Relaxed point defects in C3OF2 (P21/c)

Each is one defect in a periodic cell, named by the atoms that it adds and removes. Nearby atoms may have rearranged, and its site needn't be the most stable one. Unless it was free, the lattice is the bulk crystal's, which may come from another functional.

One interstitial O atom (C48F32O17, charge -2), loosely relaxed in r2SCAN+rVV10:
97
Lattice="0 10.321 0 -3.8422 5.1605 -8.1026 -13.0792 0 0.1918" pbc="T T T"
C -4.957 11.281 -8.053
C -4.943 6.1 -7.986
F -5.939 6.987 -7.909
F -14.801 13.803 -7.884
C -11.381 5.786 -7.796
F -6.014 12.072 -7.848
C -15.824 14.649 -7.783
F -12.371 6.638 -7.554
C -9.244 10.484 -7.411
C -9.027 5.073 -7.324
C -15.701 10.71 -7.257
C -10.359 11.441 -7.326
C -3.761 11.598 -7.28
C -3.746 6.42 -7.21
C -10.126 6.008 -7.061
C -15.759 5.428 -7.015
F -7.886 5.319 -6.687
F -8.173 10.76 -6.672
O -3.657 7.5 -6.617
O -10.312 12.427 -6.596
F -14.614 10.979 -6.533
O -3.734 12.59 -6.539
O -11.801 9.219 -6.391
F -14.68 5.686 -6.275
O -9.977 6.951 -6.293
O -5.419 4.65 -5.559
F -7.45 8.231 -5.599
O -5.326 9.916 -5.607
F -14.165 8.188 -5.522
F -7.508 13.218 -5.513
O -12.045 4.58 -5.276
C -11.885 8.776 -5.25
C -5.337 3.644 -4.858
C -6.375 7.938 -4.87
C -5.26 8.885 -4.942
C -13.053 7.994 -4.82
C -6.424 12.985 -4.773
F -14.142 13.174 -4.764
F -9.728 9.585 -4.599
O -12.519 10.869 -4.639
C -11.923 3.591 -4.523
C -10.734 8.746 -4.335
F -9.654 4.123 -4.166
F -3.067 9.442 -4.216
C -12.963 12.997 -4.198
F -3.171 4.282 -4.142
C -6.329 6.862 -4.069
C -4.076 8.581 -4.125
C -4.155 3.393 -4.025
C -6.336 11.917 -3.967
C -10.647 3.287 -3.865
F -7.361 6.03 -3.933
C -12.934 7.016 -3.909
F -7.319 11.022 -3.858
F -13.936 6.182 -3.613
C -12.721 11.658 -3.594
C -10.618 7.769 -3.422
C -4.037 7.504 -3.324
C -4.081 2.339 -3.195
C -5.15 6.557 -3.248
C -11.678 6.787 -3.191
C -5.151 11.666 -3.141
C -10.439 2.251 -3.023
F -13.832 11.249 -2.819
F -9.489 7.591 -2.728
C -11.474 11.602 -2.708
F -2.982 7.241 -2.555
O -5.106 5.548 -2.545
O -5.057 10.643 -2.46
F -9.248 2.08 -2.436
F -3.026 2.125 -2.415
O -11.527 5.824 -2.44
O -11.277 10.666 -1.943
F -8.765 4.73 -1.698
O -13.133 3.232 -1.565
O -6.691 8.055 -1.595
O -6.765 2.886 -1.5
F -2.283 4.754 -1.449
F -8.766 9.766 -1.292
F -2.299 9.824 -1.282
O -13.208 8.185 -1.213
C -6.662 3.954 -0.899
C -7.714 4.975 -0.922
C -13.096 4.198 -0.793
C -1.17 5.061 -0.777
C -6.571 9.005 -0.824
C -7.655 9.956 -0.591
C -1.199 10.131 -0.599
C -13.158 9.19 -0.505
F -4.364 8.329 -0.318
F -4.477 3.358 -0.194
F -10.85 3.706 -0.19
C -5.471 4.241 -0.09
C -7.666 6.036 -0.105
C -5.331 9.209 -0.069
C -11.901 4.511 -0.01
F -8.673 6.899 -0.005

One interstitial O atom (C48F32O17, charge +1, atomic moments summing to 0.7 μB), loosely relaxed in r2SCAN+rVV10:
97
Lattice="0 10.321 0 -3.8422 5.1605 -8.1026 -13.0792 0 0.1918" pbc="T T T"
C -11.386 6.372 -7.979
F -5.874 6.978 -8.009
C -9.525 9.051 -7.951
C -11.618 11.12 -7.974
C -4.92 11.192 -7.988
F -12.401 7.199 -7.825
F -12.619 11.968 -7.835
F -5.909 12.057 -7.819
C -10.116 6.803 -7.475
C -9.089 5.889 -7.421
C -3.713 6.343 -7.288
C -9.257 10.414 -7.257
C -15.687 5.378 -7.218
C -3.702 11.471 -7.207
C -15.668 10.516 -7.128
C -10.456 11.378 -7.13
O -9.99 8.077 -6.989
F -7.965 6.187 -6.828
O -3.64 7.333 -6.571
F -14.579 5.666 -6.55
O -3.609 12.483 -6.522
F -14.59 10.779 -6.403
O -10.358 12.36 -6.425
F -8.693 10.258 -6.051
O -5.478 4.686 -5.675
O -11.659 4.763 -5.574
F -7.52 13.202 -5.58
O -5.283 9.888 -5.455
F -13.908 13.546 -5.485
F -13.988 8.175 -5.391
O -11.901 9.898 -5.397
F -7.46 8.28 -5.255
C -5.351 3.68 -4.99
C -6.428 13.001 -4.861
C -11.689 3.782 -4.834
C -5.21 8.886 -4.753
C -11.846 8.914 -4.666
C -12.869 13.231 -4.725
C -12.935 7.921 -4.626
C -6.353 7.968 -4.599
F -3.139 4.304 -4.389
C -4.125 3.441 -4.197
F -2.978 9.403 -4.159
F -9.464 4.229 -4.144
C -10.524 3.443 -3.994
C -3.99 8.558 -3.996
C -6.323 11.978 -3.997
C -12.851 6.821 -3.861
C -12.879 12.178 -3.891
F -13.811 5.907 -3.798
C -6.276 6.879 -3.823
C -10.681 8.665 -3.796
F -9.723 9.583 -3.803
F -7.314 11.123 -3.777
F -13.932 11.385 -3.754
F -7.3 6.041 -3.669
C -4.025 2.416 -3.331
C -10.535 2.393 -3.159
C -3.906 7.461 -3.222
C -5.129 11.785 -3.158
C -5.04 6.523 -3.11
C -11.711 11.835 -3.057
C -11.662 6.552 -3.028
C -10.587 7.559 -3.044
F -2.946 2.213 -2.592
F -2.806 7.144 -2.556
O -4.963 5.471 -2.487
F -9.489 2.064 -2.409
O -11.565 5.521 -2.375
F -9.53 7.322 -2.281
O -11.712 10.84 -2.344
O -5.067 10.864 -2.346
O -6.828 3.081 -1.768
F -8.888 4.786 -1.551
F -2.248 9.911 -1.532
O -13.188 3.036 -1.366
F -2.241 4.688 -1.414
O -13.256 8.151 -1.356
O -6.791 8.289 -1.23
F -8.924 10.018 -0.99
C -6.771 3.968 -0.935
C -7.832 4.954 -0.776
C -1.177 10.153 -0.797
C -1.161 4.967 -0.703
C -13.167 9.165 -0.676
C -13.116 4.026 -0.649
C -6.653 9.347 -0.643
C -7.74 10.322 -0.51
F -4.527 3.421 -0.389
C -1.065 0.918 -0.009
F -10.895 3.457 -0.031
F -10.965 8.569 -0.036
O -4.377 8.96 0.018
C -5.323 9.707 0.045
C -11.903 4.305 0.143
F -4.517 5.909 0.053
C -11.951 9.443 0.112

One interstitial O atom (C48F32O17, charge -1, atomic moments summing to 0.7 μB), loosely relaxed in r2SCAN+rVV10:
97
Lattice="0 10.321 0 -3.8422 5.1605 -8.1026 -13.0792 0 0.1918" pbc="T T T"
C -4.945 6.089 -8.002
C -4.952 11.23 -8.017
F -5.921 6.992 -7.894
C -11.375 5.806 -7.804
F -5.98 12.048 -7.798
C -15.839 14.609 -7.833
F -12.363 6.653 -7.556
C -9.25 10.494 -7.374
C -9.012 5.091 -7.336
C -10.367 11.454 -7.284
C -3.748 6.361 -7.198
C -15.676 10.617 -7.222
C -3.74 11.521 -7.237
C -10.107 6.043 -7.089
C -15.762 5.353 -7.023
F -7.871 5.342 -6.704
O -3.647 7.404 -6.556
F -8.179 10.767 -6.635
O -10.304 12.44 -6.56
F -14.592 10.891 -6.511
O -3.693 12.484 -6.478
O -11.844 9.149 -6.398
F -14.694 5.591 -6.27
O -9.94 7 -6.35
O -5.41 4.672 -5.564
F -7.427 8.236 -5.615
O -5.321 9.923 -5.596
F -14.195 8.126 -5.497
F -7.485 13.24 -5.542
O -12.047 4.612 -5.313
C -11.908 8.728 -5.253
C -5.327 3.67 -4.863
C -6.372 7.947 -4.866
C -5.256 8.903 -4.92
C -13.074 7.945 -4.806
C -6.419 13.006 -4.787
F -14.145 13.199 -4.834
O -12.462 10.848 -4.667
C -11.929 3.626 -4.562
F -9.74 9.524 -4.64
C -10.742 8.694 -4.351
C -12.967 13.01 -4.264
F -9.652 4.156 -4.204
F -3.168 4.326 -4.152
F -3.075 9.479 -4.191
C -6.328 6.879 -4.059
C -4.075 8.612 -4.089
C -4.142 3.431 -4.024
C -6.333 11.947 -3.971
C -10.648 3.321 -3.904
F -7.342 6.031 -3.932
C -12.948 6.996 -3.868
F -7.305 11.049 -3.853
C -12.711 11.66 -3.658
F -13.944 6.163 -3.549
C -10.62 7.748 -3.406
C -4.032 7.543 -3.282
C -4.066 2.382 -3.195
C -5.146 6.584 -3.229
C -11.686 6.777 -3.15
C -10.439 2.291 -3.058
C -5.144 11.705 -3.137
F -13.851 11.249 -2.911
F -9.489 7.586 -2.713
C -11.481 11.636 -2.747
F -9.254 2.115 -2.464
O -5.088 5.572 -2.541
F -2.985 7.273 -2.513
F -3.021 2.159 -2.413
O -11.533 5.828 -2.381
O -5.049 10.695 -2.448
O -11.296 10.732 -1.942
F -8.773 4.769 -1.678
O -6.69 8.082 -1.606
O -6.754 2.953 -1.537
O -13.168 3.185 -1.527
F -2.273 4.755 -1.459
F -2.306 9.871 -1.352
O -13.266 8.183 -1.263
F -8.78 9.76 -1.265
C -6.662 3.993 -0.894
C -7.73 5.004 -0.891
C -13.105 4.145 -0.769
C -1.174 5.042 -0.768
C -6.572 9.018 -0.82
C -1.209 10.158 -0.665
C -13.184 9.186 -0.563
C -7.663 9.965 -0.583
F -4.363 8.334 -0.314
F -4.472 3.396 -0.206
F -10.871 3.61 -0.194
C -5.472 4.269 -0.077
C -7.683 6.051 -0.057
C -5.326 9.22 -0.068
C -11.894 4.431 0.018
F -8.68 6.924 0.046
F -11.003 8.576 0.149

One interstitial F atom (C48F33O16, charge +1), loosely relaxed in r2SCAN+rVV10:
97
Lattice="0 10.321 0 -3.8422 5.1605 -8.1026 -13.0792 0 0.1918" pbc="T T T"
C -4.966 6.046 -8.027
C -9.192 9.361 -7.952
C -5.077 11.265 -8.05
F -5.952 6.915 -7.861
C -11.328 11.246 -7.945
C -11.486 6.02 -7.832
F -12.262 12.187 -7.84
F -6.108 11.992 -7.67
F -12.499 6.863 -7.647
C -15.708 10.645 -7.535
C -3.801 11.592 -7.414
F -14.524 11.24 -7.321
C -15.721 5.325 -7.166
C -9.149 5.37 -7.175
C -3.763 6.273 -7.198
C -9.078 10.435 -7.156
C -10.144 11.447 -7.095
C -10.296 6.272 -7.004
F -15.808 9.587 -6.685
O -3.666 12.523 -6.647
F -14.641 5.557 -6.438
F -8.079 5.635 -6.439
O -3.691 7.222 -6.436
F -8.021 10.66 -6.387
O -10.053 12.437 -6.378
O -10.255 7.211 -6.211
O -5.363 4.711 -5.565
O -12.032 9.59 -5.488
O -5.316 9.892 -5.532
F -14.037 13.224 -5.517
O -12.016 4.697 -5.421
F -7.452 8.207 -5.419
F -7.516 13.402 -5.328
F -14.042 7.784 -5.104
C -11.888 3.633 -4.826
C -5.28 3.728 -4.838
C -5.249 8.895 -4.823
C -12.956 12.938 -4.81
C -6.364 7.937 -4.708
C -11.866 8.666 -4.713
C -6.407 13.117 -4.658
C -12.926 7.661 -4.432
F -3.038 4.285 -4.277
F -9.64 9.353 -4.215
C -4.047 3.435 -4.085
F -3.041 9.464 -4.143
C -10.698 3.359 -4.004
F -9.75 4.291 -4.048
C -4.049 8.612 -4.007
C -12.875 11.845 -4.034
C -6.295 6.871 -3.899
C -10.607 8.51 -3.944
F -13.871 10.974 -3.909
C -6.309 12.048 -3.854
F -7.308 6.022 -3.739
F -7.312 11.196 -3.659
C -12.769 6.703 -3.49
C -3.947 2.369 -3.279
C -10.6 2.266 -3.234
F -13.729 5.814 -3.239
C -3.977 7.536 -3.212
C -11.69 11.596 -3.197
C -5.09 6.581 -3.104
C -5.073 11.753 -3.108
C -10.481 7.545 -3.006
C -11.568 6.65 -2.704
F -2.837 2.082 -2.61
F -9.555 2.026 -2.458
F -2.882 7.252 -2.507
O -11.61 10.588 -2.498
O -5.019 5.574 -2.407
O -4.98 10.76 -2.398
F -9.368 7.395 -2.311
O -13.453 3.287 -1.802
O -11.283 5.816 -1.744
O -6.626 8.24 -1.469
F -2.286 9.897 -1.481
F -8.644 4.798 -1.421
F -8.755 9.917 -1.354
O -6.674 2.957 -1.349
F -2.567 4.74 -1.28
O -13.302 8.157 -1.34
C -13.338 4.321 -1.176
F -11.073 3.818 -0.886
C -11.927 4.863 -0.851
C -1.377 5.086 -0.831
C -1.206 10.159 -0.759
C -6.545 3.978 -0.684
C -13.187 9.193 -0.682
C -6.561 9.223 -0.744
C -7.591 5.015 -0.643
C -7.69 10.163 -0.602
F -10.949 8.63 -0.159
F -4.35 8.66 -0.107
F -4.411 3.266 0.053
C -11.955 9.472 0.065
C -5.362 9.5 0.07

One interstitial F atom (C48F33O16, charge -1), loosely relaxed in r2SCAN+rVV10:
97
Lattice="0 10.321 0 -3.8422 5.1605 -8.1026 -13.0792 0 0.1918" pbc="T T T"
C -5.036 6.11 -8.046
C -9.228 9.375 -8.012
F -6.142 11.909 -8.003
F -12.457 6.877 -7.878
F -6.101 6.896 -7.869
C -11.389 11.212 -7.888
F -14.745 11.434 -7.895
F -12.325 12.14 -7.734
C -3.9 11.555 -7.36
C -15.762 5.625 -7.29
C -3.825 6.513 -7.331
C -15.712 10.672 -7.268
C -9.179 5.303 -7.224
C -9.107 10.424 -7.187
C -10.287 6.267 -7.15
C -10.18 11.419 -7.075
O -3.851 12.565 -6.668
F -14.647 5.941 -6.624
O -3.785 7.537 -6.63
F -8.121 5.567 -6.468
F -8.022 10.643 -6.454
O -10.226 7.269 -6.445
O -10.072 12.411 -6.362
F -15.227 10.492 -5.999
O -11.97 4.669 -5.566
O -5.342 4.699 -5.524
F -7.389 8.184 -5.459
O -11.889 9.864 -5.44
O -5.256 9.87 -5.421
F -14.042 13.254 -5.385
F -7.47 13.339 -5.431
F -14.044 8.23 -5.318
C -5.254 3.673 -4.861
C -11.865 3.705 -4.813
C -5.198 8.831 -4.775
C -6.32 7.877 -4.732
C -11.829 8.866 -4.727
C -6.376 13.049 -4.737
C -12.951 13.051 -4.653
C -12.96 7.936 -4.614
F -3.029 4.21 -4.238
F -9.664 4.364 -4.224
C -4.038 3.357 -4.091
F -9.597 9.383 -4.114
C -10.646 3.487 -4.016
C -4.018 8.506 -3.951
F -3.016 9.371 -3.988
C -6.28 6.793 -3.945
C -10.627 8.555 -3.942
C -6.31 11.982 -3.928
F -7.312 5.961 -3.821
C -12.88 6.851 -3.831
F -7.329 11.141 -3.756
C -12.833 12.027 -3.795
F -13.887 5.989 -3.71
F -13.797 11.134 -3.608
C -3.96 2.288 -3.285
C -10.527 2.461 -3.166
C -3.969 7.391 -3.207
C -11.676 6.525 -3.054
C -5.096 6.458 -3.139
C -10.564 7.485 -3.136
C -5.1 11.694 -3.145
C -11.598 11.784 -3.027
F -2.874 2 -2.579
F -9.42 2.242 -2.464
O -5.059 5.439 -2.454
F -2.903 7.077 -2.48
O -11.587 5.469 -2.435
F -9.471 7.194 -2.437
O -5.045 10.712 -2.411
O -11.442 10.764 -2.369
O -6.648 8.118 -1.454
F -8.733 9.847 -1.478
O -6.708 3.005 -1.428
O -13.265 2.815 -1.286
F -2.323 4.462 -1.346
F -8.758 4.773 -1.333
O -13.232 8.232 -1.338
F -2.397 9.774 -1.278
C -6.582 9.13 -0.764
C -6.601 3.995 -0.715
C -1.22 4.815 -0.697
C -7.684 10.101 -0.707
C -1.264 10.132 -0.66
C -13.158 3.879 -0.616
C -7.675 4.994 -0.601
C -13.196 9.26 -0.649
F -4.427 3.309 -0.069
F -10.916 8.887 -0.087
F -10.93 3.491 0
C -1.208 5.977 0
F -4.414 8.512 -0.038
C -7.623 0.842 0.109
C -12.037 4.237 0.111
C -5.4 9.394 0.074
C -11.984 9.668 0.067

C in place of one O atom (C49F32O15, charge -1, atomic moments summing to 0.6 μB), loosely relaxed in r2SCAN+rVV10:
96
Lattice="0 10.321 0 -3.8422 5.1605 -8.1026 -13.0792 0 0.1918" pbc="T T T"
C -4.886 6.071 -8.035
C -11.457 6.254 -7.959
F -5.827 6.99 -7.853
C -15.584 9.532 -7.893
C -4.934 11.018 -7.939
F -12.399 7.178 -7.788
F -6.018 11.77 -7.785
C -9.152 5.46 -7.359
C -15.651 5.291 -7.269
C -3.634 6.299 -7.291
C -10.511 11.506 -7.299
C -10.209 6.474 -7.207
C -9.267 10.747 -7.246
C -3.768 11.399 -7.122
C -15.647 10.551 -7.027
F -14.504 5.546 -6.651
F -8.012 5.687 -6.714
O -3.477 7.293 -6.596
O -10.705 12.492 -6.585
O -10.077 7.432 -6.454
O -3.769 12.424 -6.454
F -14.629 10.898 -6.255
F -8.418 11.057 -6.258
O -5.284 4.736 -5.662
O -11.979 4.761 -5.482
O -11.95 9.898 -5.52
F -7.451 13.452 -5.538
F -14.033 8.181 -5.391
F -7.441 8.188 -5.356
O -5.187 9.728 -5.38
F -14.146 13.454 -5.354
C -5.267 3.782 -4.885
C -11.909 3.738 -4.813
C -11.846 8.906 -4.813
C -6.402 13.193 -4.754
C -12.946 7.936 -4.674
C -5.22 8.705 -4.684
C -13.051 13.137 -4.674
C -6.388 7.839 -4.612
F -9.671 4.247 -4.233
F -3.08 4.364 -4.164
F -9.649 9.524 -4.17
C -10.687 3.41 -4.059
C -4.113 3.525 -4.018
C -10.632 8.648 -4.015
C -4.103 8.269 -3.861
F -3.002 9.032 -3.897
C -12.983 12.071 -3.867
C -6.383 12.169 -3.886
F -7.509 5.94 -3.844
C -6.426 6.729 -3.845
C -12.859 6.892 -3.838
F -13.857 6.031 -3.659
F -14.006 11.245 -3.664
F -7.402 11.329 -3.748
C -10.626 2.35 -3.243
C -4.076 2.483 -3.17
C -10.533 7.593 -3.196
C -11.634 6.629 -3.062
C -4.148 7.164 -3.086
C -11.757 11.739 -3.121
C -5.197 11.857 -3.062
C -5.324 6.317 -3.006
F -9.55 2.061 -2.524
F -9.442 7.347 -2.483
O -5.097 10.801 -2.45
F -3.016 2.219 -2.416
O -11.531 5.632 -2.355
O -11.684 10.72 -2.443
C -5.327 5.195 -2.257
F -3.103 6.837 -2.318
F -8.354 4.425 -1.841
F -2.007 4.519 -1.531
O -6.09 2.951 -1.447
O -6.917 8.3 -1.439
O -12.897 2.99 -1.308
O -13.416 8.125 -1.328
F -2.376 9.908 -1.33
C -6.029 4.272 -1.234
F -8.958 10.068 -1.22
C -7.412 4.89 -1.027
C -1.018 4.847 -0.712
C -13.255 9.135 -0.65
C -6.76 9.296 -0.747
C -1.233 10.148 -0.699
C -12.903 3.996 -0.608
C -7.807 10.315 -0.594
F -4.572 8.592 -0.159
C -7.678 5.842 -0.124
F -11.041 8.451 -0.127
F -10.65 3.637 0.032
F -4.027 3.912 0.036
C -5.154 4.615 -0.023
F -8.899 6.386 -0.007
C -5.507 9.527 -0.003
C -11.989 9.367 0.068

C in place of one F atom (C49F31O16, charge +1), loosely relaxed in r2SCAN+rVV10:
96
Lattice="0 10.321 0 -3.8422 5.1605 -8.1026 -13.0792 0 0.1918" pbc="T T T"
C -4.952 11.271 -8.024
C -5.025 5.956 -7.893
F -12.421 11.701 -7.871
F -5.923 12.164 -7.846
F -6.073 6.73 -7.62
C -9.038 10.27 -7.621
C -10.167 11.124 -7.541
C -9.674 14.509 -7.508
C -3.713 11.537 -7.271
C -15.688 5.449 -7.25
C -3.765 6.335 -7.228
C -10.476 6.522 -7.161
C -15.706 10.554 -7.211
O -10.064 12.345 -7.143
C -9.485 5.429 -6.961
F -7.925 10.652 -7.011
C -9.468 13.383 -6.692
F -14.56 5.791 -6.634
O -10.343 7.593 -6.582
O -3.592 12.544 -6.582
O -3.683 7.351 -6.548
F -14.596 10.818 -6.533
F -8.532 5.688 -6.123
O -5.283 9.897 -5.578
O -11.847 4.872 -5.467
F -7.427 8.239 -5.475
O -11.824 10.046 -5.455
F -13.996 13.561 -5.468
O -5.13 4.725 -5.378
F -13.952 8.357 -5.421
F -7.238 13.385 -5.424
C -5.214 8.896 -4.877
C -11.823 3.87 -4.751
C -6.346 7.96 -4.751
C -11.767 9.033 -4.763
C -5.048 3.677 -4.749
C -12.889 8.085 -4.676
C -6.162 13.043 -4.719
C -12.958 13.26 -4.699
F -3.003 9.457 -4.228
C -4.007 8.602 -4.081
F -9.546 9.568 -4.128
C -10.631 3.54 -3.955
F -2.86 4.203 -4.008
F -9.617 4.397 -4.044
C -10.562 8.723 -3.972
C -6.132 11.941 -3.96
C -3.866 3.341 -3.936
C -6.286 6.906 -3.926
C -12.83 7.013 -3.869
F -7.169 11.115 -3.863
C -12.92 12.166 -3.919
F -7.297 6.057 -3.756
F -13.93 11.317 -3.832
F -13.833 6.153 -3.748
C -3.943 7.542 -3.261
C -3.835 2.242 -3.162
C -10.572 2.415 -3.227
C -10.502 7.654 -3.162
C -5.077 6.616 -3.136
C -11.633 6.71 -3.06
C -4.972 11.625 -3.103
C -11.727 11.822 -3.12
F -9.481 2.052 -2.576
F -2.872 7.265 -2.529
F -2.797 1.946 -2.392
O -5.028 5.639 -2.396
O -11.563 5.696 -2.378
F -9.425 7.359 -2.443
O -4.97 10.639 -2.376
O -11.674 10.808 -2.439
O -6.69 2.656 -1.628
F -8.795 10.033 -1.525
O -13.343 3.054 -1.356
F -8.832 4.346 -1.447
O -13.247 8.199 -1.37
F -2.379 4.746 -1.338
O -6.762 8.255 -1.302
F -2.417 9.672 -1.155
C -6.598 3.676 -0.946
C -7.727 4.584 -0.772
C -13.231 4.053 -0.655
C -1.25 5.025 -0.694
C -7.82 10.263 -0.673
C -13.183 9.182 -0.642
C -6.784 9.229 -0.57
C -1.274 10.041 -0.585
F -4.38 3.078 -0.338
C -5.347 3.968 -0.223
F -10.894 8.738 -0.19
F -11.015 3.437 -0.08
C -7.616 5.652 0.038
C -7.783 1.049 0.103
F -8.743 1.957 0.096
C -11.992 4.32 0.099
C -11.931 9.538 0.053

C in place of one F atom (C49F31O16, charge -1), loosely relaxed in r2SCAN+rVV10:
96
Lattice="0 10.321 0 -3.8422 5.1605 -8.1026 -13.0792 0 0.1918" pbc="T T T"
C -4.934 5.994 -8.081
C -11.471 6.069 -7.982
F -6.018 6.781 -8.024
C -11.477 11.184 -7.965
F -6.04 12.067 -7.953
F -12.442 6.969 -7.867
C -15.812 14.565 -7.905
F -12.474 12.05 -7.82
C -9.176 5.361 -7.257
C -3.801 6.401 -7.295
C -9.163 10.504 -7.265
C -15.741 10.7 -7.252
C -3.789 11.617 -7.341
C -10.274 6.333 -7.167
C -10.275 11.459 -7.16
C -15.701 5.441 -7.132
O -3.803 7.444 -6.641
F -14.64 11 -6.554
O -3.751 12.64 -6.637
F -8.094 5.626 -6.534
O -10.194 7.342 -6.474
F -8.083 10.774 -6.541
O -10.205 12.461 -6.456
C -14.619 5.743 -6.429
O -11.837 4.689 -5.503
O -5.339 4.724 -5.52
F -7.49 8.186 -5.478
O -11.95 9.877 -5.511
O -5.384 9.893 -5.549
F -7.462 13.357 -5.464
F -14.088 8.237 -5.289
F -14.006 13.393 -5.343
C -5.258 3.698 -4.857
C -5.29 8.872 -4.879
C -11.796 3.718 -4.755
C -6.399 7.912 -4.77
C -11.867 8.894 -4.78
C -6.375 13.067 -4.757
C -12.98 7.955 -4.606
C -12.926 13.11 -4.622
F -3.047 4.25 -4.194
F -9.64 9.485 -4.206
F -3.084 9.459 -4.224
C -4.052 3.391 -4.067
F -9.582 4.272 -4.113
C -4.078 8.586 -4.092
C -6.319 6.851 -3.954
C -10.641 8.628 -4.008
C -10.602 3.434 -3.944
C -6.312 12 -3.948
F -7.327 5.996 -3.792
C -12.884 6.908 -3.774
F -7.332 11.159 -3.785
C -12.863 12.042 -3.816
F -13.869 11.183 -3.677
F -13.875 6.05 -3.565
C -3.985 2.315 -3.272
C -4.002 7.519 -3.283
C -5.113 6.567 -3.163
C -10.547 7.583 -3.176
C -5.108 11.698 -3.158
C -10.547 2.376 -3.124
C -11.642 6.612 -3.035
C -11.657 11.738 -3.026
F -2.904 2.024 -2.557
F -2.922 7.254 -2.556
O -5.041 5.569 -2.45
F -9.441 7.322 -2.486
O -5.048 10.694 -2.454
F -9.462 2.094 -2.409
O -11.512 5.576 -2.396
O -11.571 10.704 -2.373
O -6.674 2.993 -1.471
F -2.339 4.629 -1.371
F -8.794 4.684 -1.39
O -6.713 8.156 -1.435
F -2.203 9.677 -1.369
F -8.811 9.872 -1.377
O -13.211 3.009 -1.32
O -13.136 7.985 -1.257
C -6.602 3.998 -0.771
C -7.713 4.954 -0.667
C -1.224 4.95 -0.702
C -6.628 9.169 -0.749
C -1.108 9.994 -0.68
C -7.726 10.144 -0.66
C -13.178 4.039 -0.63
C -13.082 9.043 -0.576
F -4.408 3.403 -0.108
F -4.431 8.574 -0.094
F -10.949 3.562 0.04
C -5.401 4.274 0.034
C -1.15 6.089 0.017
C -5.422 9.447 0.048
C -11.983 4.405 0.131
F -10.875 8.636 0.101

O in place of one C atom (C47F32O17, charge +2, atomic moments summing to 1.6 μB), loosely relaxed in r2SCAN+rVV10:
96
Lattice="0 10.321 0 -3.8422 5.1605 -8.1026 -13.0792 0 0.1918" pbc="T T T"
C -5.029 5.916 -8.028
F -5.924 12.25 -7.974
F -12.474 7.033 -7.943
C -11.494 11.201 -7.901
F -6.006 6.78 -7.841
F -12.497 12.042 -7.706
C -3.72 11.637 -7.362
C -9.235 5.422 -7.257
C -9.148 10.543 -7.3
O -15.806 5.217 -7.189
C -3.84 6.201 -7.242
C -10.327 6.4 -7.176
C -15.744 10.609 -7.176
C -10.27 11.48 -7.124
O -3.548 12.728 -6.806
F -13.188 4.969 -6.568
F -8.043 10.814 -6.627
F -8.164 5.679 -6.534
O -3.614 7.13 -6.545
O -10.253 7.411 -6.492
F -14.666 10.872 -6.454
O -10.189 12.46 -6.393
O -5.347 4.742 -5.62
O -5.31 9.942 -5.612
F -7.45 13.375 -5.553
F -14.055 8.064 -5.492
O -11.634 4.597 -5.394
F -7.495 8.33 -5.438
O -12.038 9.891 -5.447
F -13.953 13.288 -5.182
C -5.277 3.744 -4.908
C -5.263 8.958 -4.882
C -12.98 7.833 -4.757
C -11.917 8.856 -4.804
C -6.39 13.109 -4.806
C -11.697 3.598 -4.659
C -6.407 8.039 -4.741
C -12.855 13.04 -4.493
F -3.03 9.483 -4.266
F -3.079 4.321 -4.237
C -4.078 3.462 -4.097
F -9.475 4.13 -4.073
C -4.051 8.651 -4.098
F -9.746 9.507 -4.106
C -12.866 6.759 -3.954
C -10.708 8.598 -3.995
C -6.33 12.045 -3.987
C -10.493 3.311 -3.866
C -6.332 6.961 -3.938
F -7.33 11.184 -3.854
F -13.834 5.861 -3.829
F -7.345 6.121 -3.782
C -12.798 12.011 -3.625
F -13.824 11.2 -3.426
C -4.022 2.404 -3.267
C -3.981 7.569 -3.304
C -5.114 6.636 -3.167
C -10.604 7.521 -3.197
C -5.14 11.77 -3.156
C -11.676 6.511 -3.118
C -10.437 2.281 -3.011
C -11.598 11.724 -2.812
F -2.884 7.264 -2.627
F -2.962 2.149 -2.516
O -5.046 5.626 -2.478
O -11.581 5.517 -2.407
F -9.536 7.292 -2.446
O -5.084 10.779 -2.437
F -9.347 2.013 -2.32
O -11.569 10.788 -2.019
O -6.711 3.053 -1.513
O -13.245 8.13 -1.491
F -2.374 9.82 -1.473
F -2.335 4.793 -1.423
O -6.763 8.166 -1.419
F -8.841 9.893 -1.382
F -8.843 4.726 -1.326
O -13.362 3.03 -1.243
C -6.627 4.044 -0.799
C -1.235 5.083 -0.756
C -13.263 9.099 -0.757
C -1.283 10.028 -0.772
C -6.676 9.187 -0.75
C -7.772 10.168 -0.678
C -13.227 4.078 -0.625
C -7.745 4.989 -0.639
F -4.407 3.467 -0.203
F -4.475 8.639 -0.081
F -11.003 8.724 -0.102
F -11.03 3.465 0.021
C -5.403 4.32 -0.021
C -1.109 6.192 -0.005
C -5.473 9.49 0.046
C -7.685 0.97 0.102
C -12.003 4.357 0.148
C -12.055 9.422 0.094
